Relaxed point defects in InS (R3m)

Each is one defect in a periodic cell, named by the atoms that it adds and removes. Nearby atoms may have rearranged, and its site needn't be the most stable one. Unless it was free, the lattice is the bulk crystal's, which may come from another functional.

One interstitial S atom (In24S25, charge -3, atomic moments summing to 0.6 μB), relaxed in r2SCAN+rVV10:
49
Lattice="-7.7388 2.234 -8.118 -1.9347 -7.819 -8.118 -9.6735 1.117 8.118" pbc="T T T"
In -9.775 -5.529 -13.401
S -7.757 -4.458 -12.297
S -11.659 -4.612 -12.08
S -6.003 -3.185 -9.52
S -3.825 -6.572 -9.354
S -9.814 -3.246 -9.426
S -13.584 -3.304 -9.251
S -7.763 0.091 -9.189
In -7.816 -4.348 -8.161
In -2.034 -7.695 -8.054
In -15.499 -4.441 -8.095
In -11.601 -4.403 -8.126
In -9.728 -1.085 -8.127
In -5.821 -1.141 -8.125
S -5.71 -5.494 -6.765
In -3.631 -4.556 -5.303
In -15.49 -4.453 -5.325
In -11.546 -4.415 -5.329
In -7.692 -4.434 -5.339
In -5.789 -1.175 -5.348
In -17.493 -1.059 -5.28
In -13.498 -1.074 -5.337
In -9.713 -1.14 -5.311
In -11.6 2.157 -5.342
S -13.545 -3.334 -4.192
S -15.458 0.028 -4.207
S -7.744 -0.01 -4.215
S -3.874 0.02 -4.18
S -7.754 -6.709 -4.129
S -9.679 -3.328 -4.063
S -5.719 -3.326 -4.13
S -11.615 -0.089 -4.035
S -1.78 -3.196 -3.906
S -11.406 -2.142 -1.355
S -3.865 -2.206 -1.272
S -5.889 1.167 -1.241
S -9.697 -5.541 -1.089
S -7.716 -2.197 -1.123
S -13.539 1.146 -1.13
S -9.726 1.15 -1.096
In -13.564 -3.039 -0.068
In -3.868 0.096 -0.05
In -5.744 -3.267 -0.008
In -11.648 -0.076 0.037
In -7.732 0.062 0.001
In -9.699 -3.281 0.051
In -11.579 -0.017 2.829
In -7.701 0.046 2.773
S -9.635 1.176 3.944

In in place of one S atom (In25S23, charge +1), relaxed in r2SCAN+rVV10:
48
Lattice="-7.7388 2.234 -8.118 -1.9347 -7.819 -8.118 -9.6735 1.117 8.118" pbc="T T T"
In -9.616 -5.536 -13.458
S -11.583 -4.474 -12.26
S -7.723 -4.499 -12.203
S -13.468 -3.281 -9.328
S -9.63 -3.328 -9.312
S -5.709 -3.275 -9.295
S -4.04 -6.694 -9.242
S -7.796 -0.036 -9.199
In -2.029 -7.788 -8.197
In -11.591 -4.479 -8.235
In -7.665 -4.433 -8.204
In -15.513 -4.091 -8.06
In -13.486 -1.094 -8.085
In -9.689 -1.189 -8.011
In -11.698 -4.45 -5.474
In -7.697 -4.466 -5.409
In -15.431 -4.497 -5.273
In -3.881 -4.466 -5.314
In -13.559 -1.139 -5.274
In -5.794 -1.134 -5.315
In -17.385 -1.119 -5.223
In -9.696 -1.133 -5.196
In -11.636 2.219 -5.179
S -7.732 0.029 -4.175
S -7.891 -6.643 -4.097
S -9.708 -3.527 -4.131
S -13.482 -3.367 -4.083
S -5.83 -3.368 -4.134
S -1.953 -3.347 -4.133
S -15.446 0.04 -4.076
S -3.867 -0.046 -4.114
S -11.635 -0.027 -4.043
In -10.053 -5.618 -2.298
S -7.658 -2.224 -1.197
S -9.695 1.096 -1.238
S -5.796 1.128 -1.185
S -11.399 -2.441 -1.051
S -3.808 -2.196 -1.058
S -13.585 1.352 -1.098
In -11.634 -0.03 -0.109
In -7.75 0.002 -0.084
In -13.491 -3.347 0.019
In -15.435 0.07 0.02
In -9.324 -3.612 0.119
In -3.962 0.017 0.129
In -11.728 -0.075 2.694
In -7.74 -0.079 2.684
S -9.712 1.094 3.784

In in place of one S atom (In25S23, charge +3), relaxed in r2SCAN+rVV10:
48
Lattice="-7.7388 2.234 -8.118 -1.9347 -7.819 -8.118 -9.6735 1.117 8.118" pbc="T T T"
In -9.644 -5.561 -13.211
S -11.636 -4.447 -12.201
S -7.719 -4.464 -12.081
S -9.675 -3.307 -9.373
S -13.655 -3.358 -9.323
S -5.765 -3.301 -9.328
S -3.825 -6.694 -9.236
S -7.729 0.085 -9.199
In -11.616 -4.462 -8.285
In -7.726 -4.449 -8.254
In -3.895 -4.445 -8.077
In -9.689 -1.138 -8.104
In -5.796 -1.112 -8.075
In -15.35 -4.55 -7.916
In -7.835 2.222 -7.906
In -11.662 -4.455 -5.502
In -7.672 -4.433 -5.48
In -3.893 -4.455 -5.289
In -13.543 -1.125 -5.334
In -9.682 -1.1 -5.28
In -5.787 -1.142 -5.286
In -11.577 2.204 -5.282
In -15.485 -4.478 -5.101
In -17.404 -1.147 -5.133
S -7.842 -6.652 -4.215
S -9.686 -3.482 -4.211
S -13.479 -3.358 -4.141
S -5.844 -3.373 -4.118
S -1.944 -3.334 -4.111
S -15.452 0.045 -4.149
S -11.625 -0.018 -4.116
S -7.734 -0.035 -4.103
S -3.856 -0.041 -4.068
In -9.661 -5.582 -2.415
S -9.698 1.107 -1.274
S -7.812 -2.324 -1.208
S -5.77 1.105 -1.241
S -13.565 1.168 -1.155
S -11.576 -2.268 -1.112
S -3.875 -2.231 -1.14
In -7.744 -0.008 -0.161
In -5.827 -3.357 -0.01
In -11.582 0.03 -0.018
In -3.884 0.004 0.011
In -9.679 -3.283 0.164
In -7.737 -0.061 2.617
In -11.639 -0.013 2.809
S -9.575 1.162 3.902

In in place of one S atom (In25S23, charge -1), loosely relaxed in r2SCAN+rVV10:
48
Lattice="-7.7388 2.234 -8.118 -1.9347 -7.819 -8.118 -9.6735 1.117 8.118" pbc="T T T"
In -9.711 -5.582 -16.03
In -9.741 -5.609 -13.18
S -11.825 -4.426 -12.286
In -7.713 -4.47 -11.732
S -9.582 -3.409 -9.417
S -5.858 -3.376 -9.365
S -3.825 -6.706 -9.321
S -13.595 -3.358 -9.299
S -7.743 0.06 -9.296
In -11.605 -4.475 -8.258
In -9.667 -1.138 -8.236
In -7.724 -4.472 -8.035
In -15.457 -4.465 -7.911
In -11.533 -4.498 -5.466
In -3.859 -4.463 -5.363
In -9.71 -1.227 -5.444
In -5.803 -1.126 -5.366
In -7.698 -4.471 -5.267
In -13.559 -1.129 -5.35
In -15.385 -4.494 -5.067
In -17.4 -1.056 -5.093
S -11.58 -0.002 -4.275
S -7.775 -6.707 -4.199
S -9.666 -3.414 -4.187
S -13.303 -3.336 -4.177
S -5.782 -3.345 -4.17
S -7.829 -0.199 -4.209
S -3.827 -0.157 -4.17
S -15.346 0.172 -4.167
S -2.042 -3.243 -4.147
S -9.687 1.111 -1.297
S -5.799 1.197 -1.278
S -7.778 -2.268 -1.193
S -3.908 -2.253 -1.212
S -11.593 -2.239 -1.222
S -13.566 1.178 -1.172
S -9.682 -5.561 -0.953
In -13.527 -3.348 -0.059
In -15.486 0.012 -0.053
In -11.62 0.004 -0.095
In -7.745 -0.002 -0.129
In -3.855 0.012 -0.1
In -5.838 -3.361 -0.012
In -9.7 -3.273 0.186
In -11.599 -0.016 2.673
In -7.732 0.043 2.656
In -3.937 0 2.689
S -9.672 1.112 3.846

In in place of one S atom (In25S23, charge -3), loosely relaxed in r2SCAN+rVV10:
48
Lattice="-7.7388 2.234 -8.118 -1.9347 -7.819 -8.118 -9.6735 1.117 8.118" pbc="T T T"
In -9.709 -5.645 -13.547
S -7.749 -4.449 -12.355
S -11.612 -4.473 -12.221
S -3.903 -6.73 -9.266
S -7.749 -0.081 -9.307
S -9.684 -3.357 -9.231
S -5.778 -3.356 -9.223
S -13.519 -3.337 -9.209
In -15.753 -4.324 -8.156
In -11.64 -4.451 -8.074
In -7.73 -4.455 -8.128
In -9.661 -1.066 -8.121
In -13.592 -1.148 -8.019
In -7.713 -4.477 -5.362
In -9.621 -1.022 -5.359
In -11.531 2.22 -5.37
In -15.402 -4.485 -5.348
In -3.835 -4.497 -5.31
In -11.66 -4.439 -5.307
In -5.824 -1.103 -5.301
In -13.536 -1.126 -5.224
S -7.705 -6.721 -4.194
S -5.809 -3.375 -4.166
S -9.644 -3.317 -4.219
S -11.561 0.023 -4.136
S -7.725 -0.033 -4.054
S -2.006 -3.353 -4.023
S -13.489 -3.328 -4.005
S -15.424 0.014 -4.019
S -3.931 -0.031 -4.044
In -9.627 -5.534 -2.161
S -11.649 -2.188 -1.177
S -5.849 1.146 -1.153
S -3.931 -2.263 -1.112
S -7.722 -2.194 -1.057
S -13.491 1.088 -1.067
S -9.707 1.106 -1.047
In -11.288 -6.577 -0.131
In -9.712 -3.638 -0.053
In -13.479 -3.398 -0.001
In -15.471 0.035 0.013
In -3.87 0.009 -0.023
In -11.637 -0.069 0.109
In -7.737 -0.001 0.059
In -9.686 -3.239 2.759
In -7.748 -0.064 2.827
In -11.699 -0.033 2.877
S -9.702 1.119 3.963

In in place of one S atom (In25S23, charge +2, atomic moments summing to 0.6 μB), relaxed in r2SCAN+rVV10:
48
Lattice="-7.7388 2.234 -8.118 -1.9347 -7.819 -8.118 -9.6735 1.117 8.118" pbc="T T T"
In -9.568 -5.494 -15.974
In -9.645 -5.577 -13.167
S -11.652 -4.445 -12.178
S -7.715 -4.463 -12.027
S -9.687 -3.288 -9.354
S -13.727 -3.368 -9.288
S -5.751 -3.3 -9.313
S -3.743 -6.71 -9.194
S -7.68 0.162 -9.191
In -11.663 -4.451 -8.297
In -7.731 -4.457 -8.274
In -9.662 -1.061 -8.152
In -3.878 -4.456 -8.066
In -5.801 -1.102 -8.065
In -15.536 -4.458 -7.884
In -11.684 -4.44 -5.525
In -7.672 -4.439 -5.508
In -3.883 -4.46 -5.274
In -13.539 -1.122 -5.322
In -5.799 -1.141 -5.272
In -9.662 -1.045 -5.346
In -11.551 2.202 -5.323
In -15.478 -4.472 -5.076
In -17.4 -1.139 -5.098
S -7.808 -6.681 -4.288
S -9.688 -3.411 -4.316
S -5.856 -3.386 -4.127
S -13.462 -3.347 -4.113
S -1.953 -3.325 -4.082
S -7.736 -0.057 -4.056
S -3.855 -0.056 -4.065
S -11.608 -0.011 -4.133
S -15.432 0.055 -4.117
In -9.689 -5.546 -2.528
S -9.7 1.104 -1.268
S -7.857 -2.393 -1.167
S -3.901 -2.234 -1.171
S -5.768 1.081 -1.229
S -11.542 -2.321 -1.082
S -13.579 1.209 -1.108
In -7.759 -0.06 -0.171
In -5.832 -3.367 0
In -11.596 0.006 -0.037
In -3.832 -0.003 -0.011
In -9.696 -3.485 0.212
In -7.74 -0.085 2.601
In -11.666 -0.037 2.77
S -9.621 1.141 3.815

In in place of one S atom (In25S23, charge -2, atomic moments summing to 0.6 μB), loosely relaxed in r2SCAN+rVV10:
48
Lattice="-7.7388 2.234 -8.118 -1.9347 -7.819 -8.118 -9.6735 1.117 8.118" pbc="T T T"
In -9.742 -5.653 -13.525
S -7.792 -4.493 -12.265
S -11.63 -4.474 -12.192
S -7.74 -0.134 -9.317
S -3.862 -6.762 -9.226
S -5.718 -3.363 -9.243
S -13.587 -3.33 -9.212
S -9.693 -3.345 -9.24
In -19.043 -4.477 -8.239
In -7.708 -4.439 -8.164
In -11.667 -4.455 -8.13
In -15.795 -4.228 -8.062
In -9.666 -1.071 -8.106
In -13.539 -1.121 -8.045
In -7.715 -4.456 -5.386
In -11.682 -4.434 -5.361
In -15.448 -4.482 -5.28
In -3.859 -4.51 -5.293
In -17.421 -1.107 -5.29
In -5.822 -1.115 -5.291
In -9.642 -0.995 -5.345
In -11.585 2.236 -5.299
In -13.532 -1.131 -5.245
S -9.672 -3.31 -4.263
S -7.776 -6.676 -4.145
S -5.817 -3.379 -4.148
S -1.978 -3.356 -4.08
S -15.445 0.014 -4.065
S -11.59 0.018 -4.101
S -7.724 -0.036 -4.051
S -3.897 -0.049 -4.071
S -13.5 -3.337 -4.025
In -9.768 -5.459 -2.207
S -5.8 1.143 -1.155
S -11.523 -2.291 -1.085
S -7.669 -2.155 -1.09
S -3.894 -2.239 -1.134
S -9.696 1.108 -1.115
S -13.539 1.182 -1.072
In -9.492 -3.598 0.025
In -13.457 -3.423 0.03
In -15.454 0.01 0.025
In -11.643 -0.042 0.016
In -7.724 0.043 0.032
In -3.853 0.001 0.029
In -11.697 -0.049 2.791
In -7.755 -0.045 2.8
S -9.726 1.117 3.908

S in place of one In atom (In23S25, charge +1), loosely relaxed in r2SCAN+rVV10:
48
Lattice="-7.7388 2.234 -8.118 -1.9347 -7.819 -8.118 -9.6735 1.117 8.118" pbc="T T T"
S -7.956 -4.727 -12.473
S -11.602 -4.484 -12.108
S -4.074 -6.596 -9.321
S -7.737 -0.139 -9.33
S -5.823 -3.364 -9.221
S -13.57 -3.338 -9.24
S -9.667 -3.337 -9.242
In -11.616 -4.451 -8.124
In -9.743 -1.082 -8.127
In -5.769 -1.122 -8.066
In -15.462 -4.502 -8.046
In -7.751 -4.453 -8.017
In -3.892 -4.443 -7.959
S -7.029 1.833 -5.685
In -17.515 -1.144 -5.351
In -9.729 -0.973 -5.353
In -15.385 -4.523 -5.267
In -11.574 -4.325 -5.317
In -5.726 -1.203 -5.286
In -13.54 -1.107 -5.287
In -3.898 -4.608 -5.158
In -7.75 -4.464 -5.229
In -11.52 2.309 -5.159
S -7.606 0.316 -4.382
S -7.788 -6.709 -4.067
S -1.94 -3.371 -4.081
S -13.521 -3.329 -4.071
S -9.649 -3.193 -4.124
S -15.551 -0.111 -4.118
S -11.632 0.015 -4.073
S -3.849 -0.031 -4.076
S -5.829 -3.358 -4.04
S -9.524 -5.494 -1.22
S -3.922 -2.194 -1.154
S -13.557 1.123 -1.157
S -11.685 -2.229 -1.141
S -7.769 -2.189 -1.133
S -9.679 1.114 -1.119
S -5.816 1.124 -1.062
In -9.73 -3.296 -0.007
In -5.837 -3.337 0.032
In -11.62 0.007 0.013
In -7.755 0.018 0.075
In -3.904 -0.029 0.162
In -11.665 -0.07 2.811
In -7.681 -0.085 2.856
S -9.679 1.152 3.955
In -9.716 1.161 6.585

S in place of one In atom (In23S25, charge -1), loosely relaxed in r2SCAN+rVV10:
48
Lattice="-7.7388 2.234 -8.118 -1.9347 -7.819 -8.118 -9.6735 1.117 8.118" pbc="T T T"
In -9.806 -5.427 -13.101
S -7.71 -4.386 -12.335
S -11.774 -4.364 -12.07
S -7.663 -0.374 -9.669
S -9.678 -3.447 -9.314
S -13.518 -3.335 -9.292
S -5.666 -3.525 -9.247
S -3.509 -6.912 -8.759
In -15.594 -4.418 -8.262
In -9.512 -1.087 -8.276
In -11.609 -4.478 -8.121
In -7.715 -4.473 -8.127
In -3.756 -4.464 -7.938
S -8.424 1.892 -7.371
In -15.485 -4.453 -5.472
In -9.666 -1.116 -5.494
In -5.791 -1.045 -5.496
In -13.511 -1.119 -5.369
In -11.61 -4.459 -5.339
In -7.757 -4.438 -5.328
In -11.641 2.264 -5.293
In -3.899 -4.391 -5.187
S -7.742 0.018 -4.254
S -13.575 -3.366 -4.196
S -9.691 -3.298 -4.191
S -5.862 -3.221 -4.172
S -15.425 0.011 -4.2
S -11.557 -0.013 -4.21
S -3.889 0.047 -4.215
S -7.765 -6.656 -4.117
S -1.914 -3.298 -4.133
S -9.699 -5.549 -1.248
S -7.701 -2.185 -1.182
S -3.824 -2.196 -1.169
S -13.491 1.112 -1.224
S -9.655 1.095 -1.165
S -5.775 1.121 -1.198
S -11.614 -2.248 -1.148
In -15.505 -0.012 -0.186
In -9.631 -3.431 -0.088
In -5.771 -3.336 -0.038
In -11.604 -0.002 -0.01
In -7.703 0.012 0.011
In -3.884 -0.003 0.048
In -9.662 -3.25 2.708
In -11.608 0.036 2.776
In -7.738 0.04 2.807
S -9.689 1.142 3.975

S in place of one In atom (In23S25, charge -3), relaxed in r2SCAN+rVV10:
48
Lattice="-7.7388 2.234 -8.118 -1.9347 -7.819 -8.118 -9.6735 1.117 8.118" pbc="T T T"
In -9.661 -5.373 -13.107
S -11.754 -4.431 -12.108
S -7.596 -4.424 -12.067
S -4.281 -6.546 -9.762
S -7.758 0.012 -9.376
S -9.661 -3.434 -9.284
S -13.46 -3.401 -9.163
S -5.733 -3.387 -9.218
In -9.595 -1.092 -8.271
In -5.921 -1.102 -8.252
In -15.6 -4.458 -8.202
In -3.783 -4.85 -8.095
In -11.547 -4.533 -8.062
In -7.671 -4.486 -8.138
S -1.919 -6.925 -7.259
In -9.687 -1.102 -5.48
In -5.832 -1.112 -5.472
In -11.527 2.222 -5.463
In -15.531 -4.461 -5.389
In -13.527 -1.067 -5.384
In -11.572 -4.504 -5.292
In -3.955 -4.496 -5.349
In -7.74 -4.446 -5.339
In -17.32 -1.138 -5.308
S -13.542 -3.333 -4.263
S -7.764 0.044 -4.269
S -7.667 -6.729 -4.247
S -1.948 -3.419 -4.192
S -9.668 -3.284 -4.183
S -11.568 0.009 -4.21
S -3.929 -0.017 -4.229
S -5.853 -3.284 -4.143
S -15.402 0.007 -4.073
S -9.199 -5.424 -1.631
S -3.901 -2.289 -1.226
S -7.829 -2.254 -1.078
S -9.715 1.048 -1.103
S -5.907 1.05 -1.055
S -13.507 1.061 -1.134
S -11.607 -2.35 -1.038
In -3.734 0 -0.156
In -5.853 -3.335 -0.045
In -9.812 -3.784 0.062
In -11.637 -0.104 0.066
In -7.803 -0.086 0.094
In -11.597 -0.022 2.847
In -7.764 -0.008 2.865
S -9.689 1.114 4.065

S in place of one In atom (In23S25, charge -5), relaxed in r2SCAN+rVV10:
48
Lattice="-7.7388 2.234 -8.118 -1.9347 -7.819 -8.118 -9.6735 1.117 8.118" pbc="T T T"
In -9.571 -5.258 -12.856
S -11.811 -4.377 -12.104
S -7.405 -4.314 -12.03
S -4.212 -6.471 -9.743
S -9.654 -3.611 -9.485
S -13.493 -3.392 -9.183
S -8.068 -0.043 -9.247
S -5.831 -3.236 -9.097
In -15.591 -4.485 -8.174
In -10.019 -1.276 -8.24
In -3.913 -4.713 -8.112
In -11.531 -4.482 -8.113
In -7.758 -4.445 -8.082
In -6.119 -0.923 -8.122
S -1.936 -6.898 -7.054
In -9.193 -1.341 -5.483
In -13.337 -1.046 -5.501
In -11.39 2.123 -5.532
In -15.469 -4.461 -5.385
In -3.938 -4.498 -5.371
In -6.05 -1.004 -5.358
In -11.524 -4.543 -5.349
In -7.765 -4.452 -5.301
In -17.212 -1.103 -5.339
S -7.597 -6.812 -4.346
S -13.46 -3.296 -4.347
S -11.34 -0.094 -4.344
S -3.903 -0.012 -4.251
S -1.909 -3.452 -4.233
S -5.848 -3.285 -4.177
S -15.272 0.025 -4.151
S -9.718 -3.506 -4.04
S -7.634 0.293 -3.859
S -9.276 -5.529 -1.582
S -4.096 -2.13 -1.528
S -7.93 -2.287 -1.099
S -13.583 1.041 -1.111
S -9.79 1.046 -1.115
S -11.635 -2.363 -1.026
S -5.846 1.075 -1.002
In -5.835 -3.266 -0.156
In -3.665 -0.04 -0.219
In -7.817 -0.078 -0.009
In -9.888 -3.864 0.085
In -11.691 -0.105 0.059
In -11.616 -0.049 2.827
In -7.721 -0.017 2.767
S -9.671 1.032 4.001

S in place of one In atom (In23S25, charge -2, atomic moments summing to 0.6 μB), loosely relaxed in r2SCAN+rVV10:
48
Lattice="-7.7388 2.234 -8.118 -1.9347 -7.819 -8.118 -9.6735 1.117 8.118" pbc="T T T"
In -9.809 -5.575 -13.144
S -7.742 -4.435 -12.333
S -11.736 -4.38 -12.104
S -7.67 -0.388 -9.729
S -3.766 -6.717 -9.266
S -9.694 -3.367 -9.256
S -13.506 -3.335 -9.276
S -5.721 -3.398 -9.229
In -15.56 -4.399 -8.208
In -9.463 -0.941 -8.2
In -11.591 -4.456 -8.094
In -7.729 -4.44 -8.144
In -13.486 -1.103 -8.137
S -8.467 1.779 -7.31
In -15.472 -4.453 -5.419
In -13.494 -1.119 -5.36
In -9.614 -1.121 -5.428
In -5.829 -1.051 -5.441
In -11.613 -4.464 -5.312
In -7.755 -4.457 -5.343
In -3.877 -4.471 -5.336
S -13.56 -3.347 -4.158
S -9.682 -3.335 -4.161
S -5.809 -3.287 -4.226
S -1.948 -3.344 -4.172
S -15.425 -0.011 -4.195
S -11.548 0.02 -4.231
S -3.893 0.029 -4.195
S -7.755 -6.668 -4.116
S -7.729 -0.072 -4.07
S -9.683 -5.571 -1.195
S -11.585 -2.215 -1.151
S -13.493 1.134 -1.173
S -5.787 1.141 -1.175
S -7.692 -2.199 -1.144
S -3.819 -2.185 -1.132
S -9.66 1.112 -1.127
In -9.644 -3.437 -0.067
In -15.554 0.085 -0.133
In -13.474 -3.428 0.01
In -11.607 0 0.021
In -7.686 0.022 0.016
In -3.76 0.065 0.005
In -9.668 -3.296 2.727
In -11.615 0.015 2.801
In -7.719 0.018 2.807
In -3.879 0.063 2.772
S -9.673 1.117 3.971
